Relaxed structures from a DFT study of SiFI adsorbed on Si-terminated PtSi(011) (axes b < a < c)

They can include metastable forms and reference structures, such as a clean host or a free molecule. Learned potentials proposed many of the starting structures, and made any amorphous part.

A slab (FIPt48Si49), relaxed in rev-vdW-DF2 with the first 48 atoms held:
99
Lattice="13.2958 0 0 -5.9615 11.8844 0 0 0 25" pbc="T T F"
Si 6.135 1.099 6
Si 12.101 1.52 6
Si 1.321 4.07 6
Si 7.286 4.491 6
Si -3.494 7.041 6
Si 2.472 7.462 6
Si 4.988 10.012 6
Si -2.342 10.433 6
Pt 3.877 0.831 6.859
Pt 8.06 2.352 6.859
Pt -0.938 3.802 6.859
Pt 3.245 5.323 6.859
Pt 7.544 6.773 6.859
Pt -1.569 8.294 6.859
Pt 2.729 9.744 6.859
Pt 6.912 11.265 6.859
Pt 10.164 0.376 7.21
Pt 1.167 1.826 7.21
Pt 5.35 3.347 7.21
Pt 9.648 4.797 7.21
Pt 0.535 6.318 7.21
Pt 4.834 7.768 7.21
Pt -4.279 9.289 7.21
Pt 0.019 10.739 7.21
Si 7.906 0.108 8.069
Si 10.422 2.658 8.069
Si 3.091 3.079 8.069
Si 5.607 5.629 8.069
Si -1.723 6.051 8.069
Si 0.793 8.601 8.069
Si 6.758 9.022 8.069
Si -4.021 11.572 8.069
Si 4.608 0.151 9.099
Si 7.124 2.701 9.099
Si -0.206 3.122 9.099
Si 2.31 5.672 9.099
Si 8.275 6.093 9.099
Si -2.505 8.643 9.099
Si 3.461 9.065 9.099
Si 5.977 11.615 9.099
Pt 0.567 0.984 9.958
Pt 4.866 2.433 9.958
Pt 9.049 3.955 9.958
Pt 0.051 5.405 9.958
Pt 4.234 6.926 9.958
Pt 8.533 8.376 9.958
Pt -0.58 9.897 9.958
Pt 3.719 11.347 9.958
Pt -2.685 6.444 10.229
Pt 6.955 0.474 10.269
Pt 11.165 1.954 10.263
Pt 2.143 3.441 10.256
Pt 6.358 4.934 10.26
Pt 1.542 7.901 10.293
Pt 5.805 9.389 10.267
Pt -3.269 10.88 10.266
Si -1.948 4.277 11.025
Si 2.856 1.297 11.11
Si 4.127 4.612 11.124
Si 6.502 7.243 11.11
Si -0.685 7.582 11.132
Si 1.696 10.214 11.129
Si 7.796 10.55 11.123
Si 8.936 1.634 11.16
Si -0.44 1.178 12.262
Si 5.559 1.655 12.298
Si 8.024 4.192 12.305
Si 0.716 4.611 12.293
Si 3.188 7.168 12.308
Si 9.192 7.606 12.267
Si -1.56 10.142 12.296
Si 4.36 10.564 12.302
Pt 10.024 5.409 12.873
Pt 1.548 2.408 13.012
Pt 5.188 8.376 13.04
Pt -3.896 9.893 13.047
Pt 10.508 0.964 13.103
Pt -1.225 3.349 13.056
Pt 5.714 3.956 13.066
Pt 0.411 11.372 13.056
Pt 3.586 0.421 13.192
Pt 3.013 4.872 13.205
Pt 7.224 6.378 13.182
Pt 0.865 6.864 13.17
Pt -1.781 7.856 13.21
Pt 2.399 9.326 13.217
Pt 6.68 10.807 13.204
Pt 7.867 1.953 13.293
Si 1.303 0.162 14.151
Si 3.799 2.709 14.153
Si 9.882 3.238 14.168
Si -1.155 5.615 14.157
Si 4.948 6.127 14.164
Si 7.476 8.659 14.154
Si 0.127 9.099 14.184
Si 2.664 11.624 14.178
Si 10.855 4.568 15.918
F -1.665 3.765 17.085
I 9.349 6.177 17.08

A slab (FIPt48Si49), relaxed in rev-vdW-DF2 with the first 48 atoms held:
99
Lattice="13.2958 0 0 -5.9615 11.8844 0 0 0 25" pbc="T T F"
Si 6.135 1.099 6
Si 12.101 1.52 6
Si 1.321 4.07 6
Si 7.286 4.491 6
Si -3.494 7.041 6
Si 2.472 7.462 6
Si 4.988 10.012 6
Si -2.342 10.433 6
Pt 3.877 0.831 6.859
Pt 8.06 2.352 6.859
Pt -0.938 3.802 6.859
Pt 3.245 5.323 6.859
Pt 7.544 6.773 6.859
Pt -1.569 8.294 6.859
Pt 2.729 9.744 6.859
Pt 6.912 11.265 6.859
Pt 10.164 0.376 7.21
Pt 1.167 1.826 7.21
Pt 5.35 3.347 7.21
Pt 9.648 4.797 7.21
Pt 0.535 6.318 7.21
Pt 4.834 7.768 7.21
Pt -4.279 9.289 7.21
Pt 0.019 10.739 7.21
Si 7.906 0.108 8.069
Si 10.422 2.658 8.069
Si 3.091 3.079 8.069
Si 5.607 5.629 8.069
Si -1.723 6.051 8.069
Si 0.793 8.601 8.069
Si 6.758 9.022 8.069
Si -4.021 11.572 8.069
Si 4.608 0.151 9.099
Si 7.124 2.701 9.099
Si -0.206 3.122 9.099
Si 2.31 5.672 9.099
Si 8.275 6.093 9.099
Si -2.505 8.643 9.099
Si 3.461 9.065 9.099
Si 5.977 11.615 9.099
Pt 0.567 0.984 9.958
Pt 4.866 2.433 9.958
Pt 9.049 3.955 9.958
Pt 0.051 5.405 9.958
Pt 4.234 6.926 9.958
Pt 8.533 8.376 9.958
Pt -0.58 9.897 9.958
Pt 3.719 11.347 9.958
Pt 5.793 9.417 10.237
Pt 6.953 0.475 10.268
Pt 11.175 1.966 10.265
Pt 2.142 3.446 10.269
Pt 6.351 4.926 10.261
Pt -2.67 6.412 10.254
Pt 1.544 7.904 10.259
Pt -3.273 10.873 10.293
Si 6.524 7.254 11.019
Si 2.844 1.3 11.13
Si 8.945 1.635 11.126
Si -1.957 4.266 11.111
Si -0.686 7.582 11.124
Si 1.689 10.213 11.111
Si 7.796 10.553 11.135
Si 4.122 4.604 11.161
Si -0.413 1.225 12.297
Si 5.509 1.644 12.301
Si 8.046 4.14 12.261
Si 0.747 4.623 12.301
Si 3.216 7.16 12.306
Si 9.198 7.577 12.288
Si -1.624 10.135 12.304
Si 4.382 10.575 12.27
Pt 5.211 8.377 12.906
Pt 10.547 0.979 13.047
Pt 10.034 5.377 13.004
Pt 7.256 6.309 13.028
Pt 0.377 11.342 13.037
Pt 1.56 2.454 13.056
Pt 5.694 3.931 13.095
Pt 0.904 6.925 13.065
Pt 3.547 0.405 13.215
Pt 7.829 1.889 13.209
Pt -1.226 3.39 13.194
Pt -1.799 7.841 13.205
Pt 2.418 9.348 13.185
Pt -3.948 9.829 13.165
Pt 6.703 10.826 13.217
Pt 3.056 4.919 13.297
Si 1.279 0.182 14.185
Si 3.817 2.705 14.176
Si 9.782 3.137 14.156
Si -1.017 5.678 14.155
Si 5.077 6.2 14.172
Si 7.342 8.58 14.156
Si 0.138 9.095 14.158
Si 2.662 11.628 14.157
Si 6.297 7.311 15.925
F 5.5 8.175 17.031
I 7.794 5.765 17.171

A slab (FIPt48Si49), relaxed in rev-vdW-DF2 with the first 48 atoms held:
99
Lattice="13.2958 0 0 -5.9615 11.8844 0 0 0 25" pbc="T T F"
Si 6.135 1.099 6
Si 12.101 1.52 6
Si 1.321 4.07 6
Si 7.286 4.491 6
Si -3.494 7.041 6
Si 2.472 7.462 6
Si 4.988 10.012 6
Si -2.342 10.433 6
Pt 3.877 0.831 6.859
Pt 8.06 2.352 6.859
Pt -0.938 3.802 6.859
Pt 3.245 5.323 6.859
Pt 7.544 6.773 6.859
Pt -1.569 8.294 6.859
Pt 2.729 9.744 6.859
Pt 6.912 11.265 6.859
Pt 10.164 0.376 7.21
Pt 1.167 1.826 7.21
Pt 5.35 3.347 7.21
Pt 9.648 4.797 7.21
Pt 0.535 6.318 7.21
Pt 4.834 7.768 7.21
Pt -4.279 9.289 7.21
Pt 0.019 10.739 7.21
Si 7.906 0.108 8.069
Si 10.422 2.658 8.069
Si 3.091 3.079 8.069
Si 5.607 5.629 8.069
Si -1.723 6.051 8.069
Si 0.793 8.601 8.069
Si 6.758 9.022 8.069
Si -4.021 11.572 8.069
Si 4.608 0.151 9.099
Si 7.124 2.701 9.099
Si -0.206 3.122 9.099
Si 2.31 5.672 9.099
Si 8.275 6.093 9.099
Si -2.505 8.643 9.099
Si 3.461 9.065 9.099
Si 5.977 11.615 9.099
Pt 0.567 0.984 9.958
Pt 4.866 2.433 9.958
Pt 9.049 3.955 9.958
Pt 0.051 5.405 9.958
Pt 4.234 6.926 9.958
Pt 8.533 8.376 9.958
Pt -0.58 9.897 9.958
Pt 3.719 11.347 9.958
Pt 1.548 7.925 10.223
Pt 6.952 0.476 10.267
Pt 11.175 1.972 10.261
Pt 2.156 3.447 10.288
Pt 6.351 4.942 10.262
Pt -2.68 6.421 10.287
Pt 5.813 9.381 10.277
Pt -3.265 10.876 10.256
Si 2.871 1.289 11.124
Si 8.947 1.637 11.122
Si -1.992 4.273 11.124
Si 6.532 7.234 11.121
Si -0.705 7.615 11.113
Si 1.709 10.217 11.113
Si 7.813 10.538 11.131
Si 4.117 4.624 11.223
Si 0.758 4.567 12.202
Si -0.417 1.186 12.28
Si 5.556 1.643 12.29
Si 8.084 4.19 12.304
Si 3.291 7.131 12.279
Si 9.266 7.554 12.308
Si -1.557 10.119 12.313
Si 4.423 10.539 12.293
Pt 0.967 6.93 12.862
Pt 10.563 0.969 13.025
Pt 1.558 2.388 13.013
Pt 5.717 3.967 13.04
Pt -3.864 9.869 13.041
Pt 10.071 5.357 13.133
Pt 5.25 8.338 13.065
Pt 0.424 11.332 13.053
Pt 3.612 0.424 13.213
Pt 7.855 1.896 13.206
Pt -1.204 3.375 13.169
Pt 7.301 6.361 13.2
Pt 2.471 9.339 13.177
Pt 6.718 10.78 13.216
Pt -1.719 7.809 13.274
Pt 2.947 4.87 13.526
Si 0.211 9.053 14.134
Si 1.323 0.157 14.151
Si 3.88 2.692 14.236
Si 9.812 3.106 14.166
Si -0.852 5.649 14.15
Si 5.009 6.119 14.171
Si 7.537 8.646 14.207
Si 2.703 11.626 14.174
Si 1.273 5.239 15.284
F 1.168 3.989 16.311
I 1.73 7.154 16.852

A slab (FIPt48Si49), relaxed in rev-vdW-DF2 with the first 48 atoms held:
99
Lattice="13.2958 0 0 -5.9615 11.8844 0 0 0 25" pbc="T T F"
Si 6.135 1.099 6
Si 12.101 1.52 6
Si 1.321 4.07 6
Si 7.286 4.491 6
Si -3.494 7.041 6
Si 2.472 7.462 6
Si 4.988 10.012 6
Si -2.342 10.433 6
Pt 3.877 0.831 6.859
Pt 8.06 2.352 6.859
Pt -0.938 3.802 6.859
Pt 3.245 5.323 6.859
Pt 7.544 6.773 6.859
Pt -1.569 8.294 6.859
Pt 2.729 9.744 6.859
Pt 6.912 11.265 6.859
Pt 10.164 0.376 7.21
Pt 1.167 1.826 7.21
Pt 5.35 3.347 7.21
Pt 9.648 4.797 7.21
Pt 0.535 6.318 7.21
Pt 4.834 7.768 7.21
Pt -4.279 9.289 7.21
Pt 0.019 10.739 7.21
Si 7.906 0.108 8.069
Si 10.422 2.658 8.069
Si 3.091 3.079 8.069
Si 5.607 5.629 8.069
Si -1.723 6.051 8.069
Si 0.793 8.601 8.069
Si 6.758 9.022 8.069
Si -4.021 11.572 8.069
Si 4.608 0.151 9.099
Si 7.124 2.701 9.099
Si -0.206 3.122 9.099
Si 2.31 5.672 9.099
Si 8.275 6.093 9.099
Si -2.505 8.643 9.099
Si 3.461 9.065 9.099
Si 5.977 11.615 9.099
Pt 0.567 0.984 9.958
Pt 4.866 2.433 9.958
Pt 9.049 3.955 9.958
Pt 0.051 5.405 9.958
Pt 4.234 6.926 9.958
Pt 8.533 8.376 9.958
Pt -0.58 9.897 9.958
Pt 3.719 11.347 9.958
Pt 6.952 0.47 10.263
Pt 11.176 1.971 10.268
Pt 2.139 3.436 10.265
Pt 6.364 4.938 10.278
Pt -2.675 6.416 10.266
Pt 1.547 7.913 10.257
Pt 5.803 9.383 10.282
Pt -3.271 10.878 10.251
Si 2.855 1.284 11.116
Si 8.946 1.634 11.123
Si -1.978 4.271 11.126
Si 4.113 4.642 11.108
Si 6.525 7.243 11.122
Si -0.685 7.587 11.117
Si 1.7 10.212 11.123
Si 7.798 10.553 11.13
Si -0.452 1.2 12.294
Si 5.566 1.646 12.272
Si 8.044 4.203 12.272
Si 0.674 4.601 12.272
Si 3.238 7.149 12.282
Si 9.226 7.616 12.274
Si -1.563 10.149 12.295
Si 4.391 10.546 12.291
Pt 10.523 0.979 13.045
Pt 1.524 2.389 13.019
Pt 10.022 5.407 13.04
Pt 0.89 6.93 13.012
Pt -3.882 9.922 13.042
Pt 5.707 3.991 13.065
Pt 5.208 8.332 13.077
Pt 0.416 11.347 13.058
Pt 3.602 0.442 13.23
Pt 7.838 1.922 13.202
Pt -1.252 3.384 13.205
Pt 2.932 4.867 13.235
Pt 7.316 6.403 13.212
Pt -1.79 7.851 13.203
Pt 2.441 9.334 13.202
Pt 6.68 10.786 13.208
Si 3.839 2.731 14.04
Si 1.291 0.157 14.176
Si 9.774 3.158 14.18
Si -1.013 5.683 14.156
Si 5.136 6.158 14.227
Si 7.53 8.684 14.193
Si 0.16 9.08 14.166
Si 2.678 11.635 14.167
Si 3.32 5.437 15.509
F 2.459 6.355 16.508
I 3.99 3.383 16.914

A slab (FIPt48Si49), relaxed in rev-vdW-DF2 with the first 48 atoms held:
99
Lattice="13.2958 0 0 -5.9615 11.8844 0 0 0 25" pbc="T T F"
Si 6.135 1.099 6
Si 12.101 1.52 6
Si 1.321 4.07 6
Si 7.286 4.491 6
Si -3.494 7.041 6
Si 2.472 7.462 6
Si 4.988 10.012 6
Si -2.342 10.433 6
Pt 3.877 0.831 6.859
Pt 8.06 2.352 6.859
Pt -0.938 3.802 6.859
Pt 3.245 5.323 6.859
Pt 7.544 6.773 6.859
Pt -1.569 8.294 6.859
Pt 2.729 9.744 6.859
Pt 6.912 11.265 6.859
Pt 10.164 0.376 7.21
Pt 1.167 1.826 7.21
Pt 5.35 3.347 7.21
Pt 9.648 4.797 7.21
Pt 0.535 6.318 7.21
Pt 4.834 7.768 7.21
Pt -4.279 9.289 7.21
Pt 0.019 10.739 7.21
Si 7.906 0.108 8.069
Si 10.422 2.658 8.069
Si 3.091 3.079 8.069
Si 5.607 5.629 8.069
Si -1.723 6.051 8.069
Si 0.793 8.601 8.069
Si 6.758 9.022 8.069
Si -4.021 11.572 8.069
Si 4.608 0.151 9.099
Si 7.124 2.701 9.099
Si -0.206 3.122 9.099
Si 2.31 5.672 9.099
Si 8.275 6.093 9.099
Si -2.505 8.643 9.099
Si 3.461 9.065 9.099
Si 5.977 11.615 9.099
Pt 0.567 0.984 9.958
Pt 4.866 2.433 9.958
Pt 9.049 3.955 9.958
Pt 0.051 5.405 9.958
Pt 4.234 6.926 9.958
Pt 8.533 8.376 9.958
Pt -0.58 9.897 9.958
Pt 3.719 11.347 9.958
Pt -3.269 10.893 10.233
Pt 6.959 0.468 10.277
Pt 11.177 1.964 10.256
Pt 2.139 3.448 10.266
Pt 6.36 4.944 10.262
Pt -2.657 6.419 10.276
Pt 1.537 7.913 10.263
Pt 5.801 9.393 10.289
Si 2.856 1.302 11.116
Si 8.958 1.626 11.132
Si -1.942 4.261 11.12
Si 4.132 4.61 11.123
Si 6.488 7.246 11.123
Si 1.718 10.206 11.122
Si 7.782 10.579 11.117
Si -0.696 7.595 11.216
Si 9.231 7.545 12.198
Si -0.409 1.204 12.311
Si 5.569 1.627 12.293
Si 8.06 4.154 12.282
Si 0.734 4.618 12.291
Si 3.265 7.162 12.308
Si -1.526 10.109 12.274
Si 4.45 10.522 12.306
Pt -3.842 9.904 12.903
Pt 10.579 0.953 13.037
Pt 1.57 2.421 13.044
Pt 5.744 3.942 13.025
Pt 10.038 5.359 12.988
Pt 0.899 6.939 13.048
Pt 5.254 8.329 13.135
Pt 0.432 11.31 13.066
Pt 3.621 0.427 13.186
Pt 7.864 1.867 13.217
Pt -1.208 3.393 13.21
Pt 3.035 4.867 13.205
Pt 7.273 6.344 13.166
Pt 2.482 9.334 13.202
Pt 6.765 10.779 13.268
Pt -1.87 7.842 13.5
Si 1.355 0.156 14.131
Si 3.845 2.715 14.176
Si 9.805 3.126 14.155
Si -0.954 5.659 14.246
Si 4.993 6.076 14.169
Si 7.626 8.611 14.151
Si 0.188 9.089 14.166
Si 2.724 11.619 14.204
Si -3.53 8.197 15.281
F -3.168 9.441 16.253
I 9.543 6.281 16.911
